Relaxed point defects in MgZnTe2 (P-4m2)

Each is one defect in a periodic cell, named by the atoms that it adds and removes. Nearby atoms may have rearranged, and its site needn't be the most stable one. Unless it was free, the lattice is the bulk crystal's, which may come from another functional.

Ge in place of one Te atom (GeMg12Te23Zn12, charge +2), relaxed in r2SCAN+rVV10:
48
Lattice="-4.4091 -8.8182 -6.3188 4.4091 -8.8182 6.3188 -8.8182 4.4091 6.3188" pbc="T T T"
Zn -2.312 -11.015 -3.236
Ge -3.861 -6.707 -3.039
Zn -6.545 -6.661 -2.783
Te -2.398 -4.564 -1.855
Te -2.343 -13.242 -1.752
Te -2.448 -8.756 -1.752
Te -6.579 -4.328 -1.661
Te -6.735 -8.917 -1.512
Mg -0.138 -8.704 -0.072
Mg -0.146 -4.446 -0.088
Mg -8.763 -4.493 -0.03
Mg -4.519 -8.844 0.118
Mg -4.433 -4.36 0.068
Te -8.311 -2.176 1.392
Te -0.093 -10.988 1.59
Te -0.063 -6.568 1.635
Te -0.102 -2.19 1.632
Te -4.434 -11.059 1.705
Te -8.861 -6.588 1.74
Te -4.431 -6.588 1.685
Te -4.331 -2.184 1.73
Zn -10.671 -2.218 2.095
Zn -6.646 -11.038 3.123
Zn -2.258 -10.963 3.16
Zn -6.609 -6.599 3.164
Zn -2.227 -6.554 3.156
Zn -6.438 -2.203 3.306
Zn -2.21 -2.235 3.25
Te -6.547 -13.217 4.63
Te -6.552 -8.85 4.63
Te 2.094 -8.869 4.553
Te -2.118 -8.756 4.592
Te -6.68 -4.422 4.683
Te -2.227 -4.423 4.711
Te -6.69 0.034 4.664
Mg -8.872 -8.391 5.905
Mg -4.303 -8.695 6.228
Mg -4.46 -4.429 6.345
Mg 0.003 -8.802 6.382
Mg -0.027 -4.455 6.391
Mg -4.564 0.008 6.422
Te -4.365 -6.625 8.032
Te -4.442 -2.228 8.011
Te 0.227 -6.633 8.083
Zn -6.677 -6.67 9.348
Zn -2.082 -6.627 9.45
Zn -6.658 -2.234 9.397
Mg -4.446 -4.777 12.273

Ge in place of one Te atom (GeMg12Te23Zn12, charge +4), relaxed in r2SCAN+rVV10:
48
Lattice="-4.4091 -8.8182 -6.3188 4.4091 -8.8182 6.3188 -8.8182 4.4091 6.3188" pbc="T T T"
Zn -2.25 -11.03 -3.145
Zn -7.178 -6.596 -2.785
Te -2.324 -13.26 -1.721
Te -6.64 -8.834 -1.689
Te -6.583 -4.381 -1.655
Te -2.26 -8.872 -1.612
Te -2.236 -4.356 -1.595
Mg -4.49 -8.767 0.03
Mg -8.684 -4.52 0.097
Mg -4.429 -4.512 0.083
Mg -0.065 -4.369 0.139
Mg -0.113 -8.841 0.157
Te -8.878 -2.185 1.637
Te -4.4 -10.993 1.65
Te -8.856 -6.699 1.736
Te -0.063 -6.601 1.707
Te -4.462 -2.244 1.666
Te -0.038 -2.106 1.736
Te -0.056 -11.106 1.755
Te -4.397 -6.662 1.779
Zn -6.638 -11.038 2.95
Zn -6.624 -6.281 2.982
Zn -2.29 -2.214 3.142
Zn -2.287 -10.984 3.19
Zn 2.138 -11.012 3.193
Zn -2.182 -6.589 3.261
Zn -6.418 -2.214 3.353
Zn -10.503 -2.206 3.686
Te 2.113 -8.78 4.61
Te -2.248 -4.368 4.647
Te -6.484 -13.122 4.675
Te -6.531 -8.978 4.706
Te -2.175 -8.818 4.67
Te -6.743 -4.393 4.742
Te -6.693 -0.006 4.721
Mg -8.894 -8.289 5.916
Mg -8.854 3.92 5.92
Mg -4.431 -4.389 6.288
Mg -0.073 -4.339 6.308
Mg -4.406 -0.046 6.319
Mg -0.006 -8.852 6.36
Mg -4.284 -8.678 6.365
Ge -6.942 -11.054 6.531
Te -0.074 -6.578 7.948
Te -4.497 -6.535 8.043
Te -4.466 -2.222 7.982
Zn -2.262 -6.94 9.27
Zn -6.656 -2.203 9.413

Ge in place of one Te atom (GeMg12Te23Zn12, charge +3, atomic moments summing to 0.4 μB), relaxed in r2SCAN+rVV10:
48
Lattice="-4.4091 -8.8182 -6.3188 4.4091 -8.8182 6.3188 -8.8182 4.4091 6.3188" pbc="T T T"
Zn -7.239 -6.594 -2.977
Ge -4.422 -6.598 -2.191
Te -2.281 -13.262 -1.794
Te -2.209 -4.424 -1.763
Te -6.611 -8.8 -1.737
Te -2.26 -8.85 -1.746
Te -6.551 -4.394 -1.74
Mg -0.024 -8.805 0.009
Mg -8.782 -4.48 -0.004
Mg -4.432 -8.747 0.077
Mg -4.37 -4.462 0.087
Te -8.634 -2.203 1.538
Te -0.042 -11.071 1.627
Te -4.41 -11.015 1.612
Te -0.03 -6.609 1.634
Te -4.384 -2.204 1.639
Te -0.009 -2.15 1.625
Te -8.774 -6.63 1.669
Te -4.398 -6.607 1.765
Zn -6.627 -11.022 3.047
Zn -11.01 -6.672 3.024
Zn -2.24 -10.945 3.072
Zn -2.209 -2.254 3.081
Zn -6.608 -6.605 3.203
Zn -2.161 -6.594 3.185
Zn -6.529 -2.205 3.175
Zn -10.366 -2.246 3.369
Te -6.486 -13.212 4.545
Te 2.161 -8.815 4.528
Te -6.556 -8.874 4.592
Te -2.189 -8.824 4.606
Te -6.67 -4.394 4.636
Te -2.231 -4.378 4.612
Te -6.624 0.021 4.605
Mg -8.843 -8.461 5.928
Mg 0.011 -8.887 6.246
Mg -0.027 -4.345 6.237
Mg -4.377 -8.762 6.269
Mg -4.442 -4.401 6.259
Mg -8.792 -0.009 6.324
Mg -4.452 0.013 6.312
Te -0.129 -6.615 7.811
Te -4.426 -6.595 7.939
Te -4.395 -2.208 7.917
Zn -6.625 -6.585 9.335
Zn -6.599 -2.222 9.329
Zn -2.25 -6.628 9.417
Mg -4.37 -4.803 12.206

Ge in place of one Te atom (GeMg24Te47Zn24, charge -2), relaxed in r2SCAN+rVV10:
96
Lattice="0 8.8182 12.6376 8.8182 -13.2274 0 8.8182 13.2274 0" pbc="T T T"
Mg 4.401 -4.407 0.008
Mg 8.811 -4.396 0.01
Mg 13.225 -4.407 0.009
Mg 4.364 0.042 0.021
Mg 8.81 0.02 0.004
Mg 13.257 0.039 0.021
Mg 4.367 4.367 0.015
Mg 13.256 4.369 0.014
Mg 8.813 8.812 0.004
Mg 8.811 -13.094 0.132
Mg 8.813 -8.948 0.129
Ge 8.822 -11.02 1.531
Te 8.807 -6.581 1.665
Te 4.393 -2.198 1.675
Te 8.816 -2.181 1.678
Te 13.242 -2.199 1.676
Te 4.369 2.205 1.72
Te 8.818 2.208 1.686
Te 13.26 2.206 1.714
Te 4.386 6.608 1.669
Te 8.811 6.597 1.674
Te 13.232 6.609 1.67
Te 8.818 10.994 1.668
Zn 15.755 2.214 2.934
Zn 1.874 2.201 2.95
Zn 6.581 2.202 3.131
Zn 11.054 2.2 3.132
Zn 6.629 -6.634 3.184
Zn 10.984 -6.636 3.18
Zn 6.597 -2.188 3.162
Zn 11.037 -2.19 3.162
Zn 6.589 6.609 3.154
Zn 11.028 6.606 3.157
Zn 6.644 11.054 3.188
Zn 10.993 11.05 3.186
Te 2.209 0.014 4.644
Te 15.426 0.021 4.637
Te 2.2 4.397 4.636
Te 6.607 4.407 4.649
Te 15.42 4.396 4.635
Te 6.606 8.81 4.65
Te 6.607 -4.393 4.651
Te 11.016 -4.395 4.65
Te 6.612 0.008 4.661
Te 11.021 0.006 4.661
Te 11.018 4.405 4.651
Te 11.021 8.808 4.652
Mg 8.809 -8.809 6.273
Mg 8.812 -4.409 6.329
Mg 4.379 -0.016 6.313
Mg 8.816 -0.008 6.334
Mg 13.257 -0.014 6.308
Mg 4.372 4.42 6.296
Mg 8.811 4.42 6.317
Mg 13.249 4.42 6.3
Mg 4.402 8.825 6.323
Mg 8.812 8.832 6.317
Mg 13.223 8.827 6.327
Mg 8.813 13.209 6.275
Te 8.81 -6.624 7.991
Te 8.816 -2.21 8.008
Te 4.401 2.209 7.974
Te 8.816 2.216 7.991
Te 13.227 2.208 7.975
Te 4.417 6.614 7.988
Te 8.813 6.628 7.997
Te 13.208 6.615 7.989
Te 4.392 11.021 8.005
Te 8.813 11.025 8.003
Te 13.238 11.02 8.012
Te 8.814 15.424 7.97
Zn 6.618 -2.213 9.532
Zn 11.016 -2.213 9.529
Zn 6.596 2.19 9.479
Zn 11.034 2.191 9.483
Zn 2.202 6.626 9.475
Zn 6.603 6.633 9.488
Zn 11.021 6.636 9.49
Zn 15.42 6.627 9.48
Zn 6.599 11.027 9.481
Zn 11.025 11.029 9.483
Zn 6.615 15.421 9.46
Zn 11.013 15.422 9.46
Te 6.633 0.021 10.969
Te 10.994 0.019 10.968
Te 2.201 4.399 10.957
Te 6.607 4.417 10.962
Te 11.019 4.418 10.964
Te 15.426 4.399 10.958
Te 2.175 8.789 10.971
Te 6.594 8.827 10.983
Te 11.029 8.83 10.984
Te 15.45 8.79 10.975
Te 6.595 13.231 10.973
Te 11.03 13.233 10.974
Mg 8.811 13.214 12.634

Ge in place of one Te atom (GeMg24Te47Zn24, atomic moments summing to 1 μB), relaxed in r2SCAN+rVV10:
96
Lattice="0 8.8182 12.6376 8.8182 -13.2274 0 8.8182 13.2274 0" pbc="T T T"
Mg 4.405 -4.407 0.002
Mg 8.822 -4.448 0.011
Mg 13.229 -4.415 0.005
Mg 4.415 0.004 0.004
Mg 8.813 -0.009 0.001
Mg 4.416 4.403 0.006
Mg 8.808 4.421 0.002
Mg 8.818 8.855 0.009
Mg 8.804 -13.144 0.059
Mg 8.806 -8.899 0.057
Te 13.167 2.205 1.648
Te 8.822 -6.668 1.691
Te 4.418 -2.205 1.676
Te 8.827 -2.227 1.673
Te 13.234 -2.207 1.671
Te 4.46 2.205 1.666
Te 8.817 2.206 1.673
Te 4.409 6.608 1.677
Te 8.816 6.636 1.674
Te 13.221 6.615 1.671
Te 8.83 11.075 1.686
Ge 8.835 -11.021 1.878
Zn 2.185 2.202 3.006
Zn 15.452 2.21 2.96
Zn 6.602 -6.631 3.168
Zn 11.035 -6.641 3.183
Zn 6.624 -2.212 3.165
Zn 11.031 -2.213 3.164
Zn 6.632 2.204 3.173
Zn 11 2.206 3.173
Zn 6.613 6.618 3.165
Zn 11.019 6.617 3.165
Zn 6.618 11.036 3.167
Zn 11.042 11.044 3.178
Te 6.614 -4.42 4.647
Te 11.024 -4.419 4.647
Te 2.218 0.036 4.622
Te 11.027 -0.005 4.649
Te 15.439 0.04 4.598
Te 2.213 4.369 4.628
Te 15.433 4.372 4.607
Te 6.612 8.826 4.646
Te 11.023 8.824 4.646
Te 6.627 -0.005 4.654
Te 6.616 4.412 4.655
Te 11.019 4.412 4.654
Mg 8.814 -8.82 6.284
Mg 8.818 -4.415 6.319
Mg 4.409 0.009 6.317
Mg 8.828 -0.009 6.33
Mg 13.254 0.009 6.298
Mg 4.401 4.411 6.326
Mg 8.818 4.407 6.333
Mg 13.245 4.395 6.308
Mg 4.408 8.823 6.324
Mg 8.816 8.823 6.319
Mg 13.227 8.813 6.323
Mg 8.819 13.245 6.278
Te 8.814 -6.62 7.988
Te 8.821 -2.216 8.002
Te 4.42 2.204 8.011
Te 8.819 2.193 8.005
Te 13.222 2.196 8.003
Te 4.396 6.624 8.01
Te 8.818 6.616 7.994
Te 13.246 6.604 7.998
Te 4.407 11.034 7.99
Te 8.811 11.043 7.971
Te 13.225 11.025 7.991
Te 8.813 15.44 7.973
Zn 6.612 -2.205 9.478
Zn 11.028 -2.202 9.487
Zn 6.624 2.188 9.505
Zn 11.021 2.182 9.499
Zn 2.187 6.633 9.496
Zn 6.615 6.609 9.483
Zn 11.028 6.595 9.475
Zn 15.445 6.629 9.497
Zn 6.616 11.032 9.47
Zn 11.01 11.028 9.468
Zn 6.621 15.444 9.472
Zn 11.009 15.451 9.469
Te 11.01 8.81 10.946
Te 11.004 13.241 10.949
Te 6.618 -0.027 10.999
Te 11.006 -0.022 11.003
Te 2.2 4.42 10.969
Te 6.617 4.403 10.975
Te 11.026 4.396 10.972
Te 15.434 4.417 10.971
Te 2.181 8.84 10.999
Te 6.611 8.821 10.956
Te 15.439 8.84 10.996
Te 6.609 13.239 10.957
Mg 13.201 8.816 12.635
Mg 13.197 13.232 12.632

Ge in place of one Te atom (GeMg24Te47Zn24, charge -1, atomic moments summing to 0.5 μB), relaxed in r2SCAN+rVV10:
96
Lattice="0 8.8182 12.6376 8.8182 -13.2274 0 8.8182 13.2274 0" pbc="T T T"
Mg 8.815 -4.498 0.041
Mg 4.406 -4.405 0.01
Mg 13.226 -4.406 0.01
Mg 4.39 0.041 0.028
Mg 8.812 -0.007 0.021
Mg 13.233 0.037 0.023
Mg 4.395 4.377 0.022
Mg 8.817 4.423 0.012
Mg 13.237 4.375 0.018
Mg 8.815 8.919 0.032
Te 8.816 -6.772 1.634
Te 8.818 11.186 1.636
Te 4.404 -2.194 1.674
Te 8.819 -2.24 1.671
Te 13.235 -2.195 1.673
Te 4.383 2.211 1.723
Te 8.819 2.209 1.684
Te 13.255 2.206 1.718
Te 4.404 6.609 1.671
Te 13.233 6.607 1.669
Te 8.818 6.658 1.66
Ge 8.818 -11.019 1.795
Zn 2.014 2.21 3.071
Zn 11.044 2.207 3.147
Zn 15.624 2.206 3.073
Zn 6.632 -6.662 3.16
Zn 11.001 -6.661 3.156
Zn 6.609 -2.21 3.16
Zn 11.031 -2.21 3.16
Zn 6.596 2.212 3.151
Zn 6.612 6.632 3.158
Zn 11.026 6.629 3.155
Zn 6.636 11.077 3.161
Zn 11.002 11.083 3.161
Te 6.615 -4.427 4.63
Te 11.017 -4.428 4.629
Te 11.016 4.42 4.647
Te 6.621 8.842 4.631
Te 11.01 8.843 4.626
Te 2.219 0.02 4.67
Te 6.617 0 4.65
Te 11.021 -0.001 4.651
Te 15.416 0.015 4.67
Te 2.222 4.402 4.671
Te 6.616 4.423 4.65
Te 15.41 4.398 4.67
Mg 8.815 -8.815 6.3
Mg 8.816 -4.418 6.311
Mg 4.406 0.002 6.326
Mg 8.818 -0.005 6.323
Mg 13.231 0 6.326
Mg 4.406 4.421 6.328
Mg 8.816 4.42 6.325
Mg 13.221 4.413 6.328
Mg 4.41 8.814 6.3
Mg 8.817 8.83 6.318
Mg 13.218 8.813 6.298
Mg 8.817 13.224 6.306
Te 8.815 -6.615 7.995
Te 8.817 -2.215 7.988
Te 4.412 2.21 8.005
Te 8.82 2.207 7.996
Te 13.225 2.206 8.009
Te 4.416 6.627 8.005
Te 8.815 6.626 8.003
Te 13.208 6.623 8
Te 4.421 11.011 7.983
Te 8.816 11.025 8.005
Te 13.212 11.01 7.981
Te 8.818 15.432 7.996
Zn 6.591 -2.214 9.465
Zn 11.041 -2.214 9.466
Zn 6.616 2.203 9.493
Zn 11.022 2.192 9.498
Zn 2.199 6.631 9.486
Zn 6.613 6.625 9.502
Zn 11.016 6.619 9.503
Zn 15.425 6.621 9.476
Zn 6.614 11.025 9.492
Zn 11.019 11.024 9.491
Zn 6.622 15.436 9.493
Zn 11.016 15.441 9.491
Te 6.606 -0.014 10.953
Te 11.024 -0.018 10.96
Te 2.198 4.424 10.978
Te 6.621 4.409 10.982
Te 11.012 4.403 10.982
Te 15.435 4.421 10.976
Te 2.203 8.83 10.966
Te 6.605 8.825 10.988
Te 11.02 8.823 10.986
Te 15.42 8.822 10.959
Te 6.607 13.231 10.98
Te 11.026 13.231 10.977
Mg 8.805 -4.111 12.629
Mg 8.811 -0.296 12.625

Ge in place of one Te atom (GeMg24Te47Zn24, charge +1, atomic moments summing to 1.5 μB), relaxed in r2SCAN+rVV10:
96
Lattice="0 8.8182 12.6376 8.8182 -13.2274 0 8.8182 13.2274 0" pbc="T T T"
Mg 8.818 8.83 -0.001
Te 8.825 -6.653 1.685
Te 4.418 -2.212 1.672
Te 8.821 -2.226 1.668
Te 13.219 -2.209 1.668
Te 4.407 2.203 1.655
Te 8.82 2.202 1.661
Te 13.231 2.208 1.651
Te 4.424 6.617 1.675
Te 8.824 6.627 1.674
Te 13.223 6.62 1.673
Te 8.819 11.058 1.682
Ge 8.829 -11.02 1.872
Zn 6.604 -6.577 3.146
Zn 6.597 10.988 3.143
Zn 11.039 10.984 3.147
Zn 11.047 -6.584 3.151
Zn 6.623 -2.208 3.155
Zn 11.02 -2.206 3.155
Zn 2.28 2.197 3.202
Zn 6.626 2.201 3.166
Zn 11.015 2.205 3.165
Zn 15.359 2.214 3.197
Zn 6.627 6.611 3.161
Zn 11.023 6.61 3.159
Te 2.174 -0.02 4.624
Te 6.608 -0.005 4.639
Te 11.027 -0.003 4.638
Te 15.456 -0.012 4.615
Te 2.183 4.418 4.629
Te 6.612 4.407 4.645
Te 11.03 4.409 4.645
Te 15.46 4.431 4.628
Te 6.615 -4.403 4.653
Te 11.026 -4.403 4.65
Te 6.615 8.813 4.651
Te 11.023 8.808 4.653
Mg 8.82 -4.403 6.318
Mg 4.412 0.005 6.318
Mg 8.817 0.002 6.312
Mg 13.222 0.011 6.315
Mg 4.417 4.399 6.332
Mg 8.82 4.397 6.325
Mg 13.224 4.399 6.328
Mg 4.41 8.817 6.324
Mg 8.818 8.807 6.325
Mg 13.227 8.814 6.324
Mg 8.809 13.229 6.347
Mg 8.818 17.643 6.355
Te 8.821 -6.595 8.001
Te 8.827 -2.202 7.985
Te 4.412 2.192 8.008
Te 8.823 2.189 7.996
Te 13.229 2.197 8.006
Te 4.4 6.615 8.002
Te 8.825 6.602 7.99
Te 13.25 6.613 8.001
Te 4.424 11.028 7.983
Te 8.821 11.015 7.987
Te 13.224 11.025 7.988
Te 8.818 15.433 7.999
Zn 6.621 -2.2 9.455
Zn 11.034 -2.2 9.456
Zn 6.628 2.191 9.487
Zn 11.019 2.195 9.487
Zn 2.201 6.621 9.493
Zn 6.623 6.592 9.473
Zn 11.03 6.592 9.473
Zn 15.446 6.621 9.498
Zn 6.622 11.021 9.476
Zn 11.023 11.021 9.475
Zn 6.615 15.44 9.486
Zn 11.023 15.441 9.483
Te 6.621 8.808 10.948
Te 11.026 8.808 10.947
Te 6.616 -0.027 10.98
Te 11.024 -0.024 10.977
Te 2.203 4.416 10.97
Te 6.612 4.393 10.966
Te 11.028 4.395 10.968
Te 15.435 4.415 10.971
Te 2.205 8.845 10.976
Te 15.439 8.85 10.976
Te 6.619 13.227 10.958
Te 11.019 13.229 10.955
Mg 8.826 -4.396 12.636
Mg 8.821 -0.013 12.636
Mg 4.409 4.408 12.63
Mg 8.819 4.388 12.631
Mg 13.228 4.407 12.632
Mg 4.428 8.795 12.628
Mg 8.822 8.803 12.63
Mg 13.215 8.801 12.628
Mg 4.425 13.248 12.631
Mg 8.818 13.238 12.636
Mg 13.211 13.253 12.627
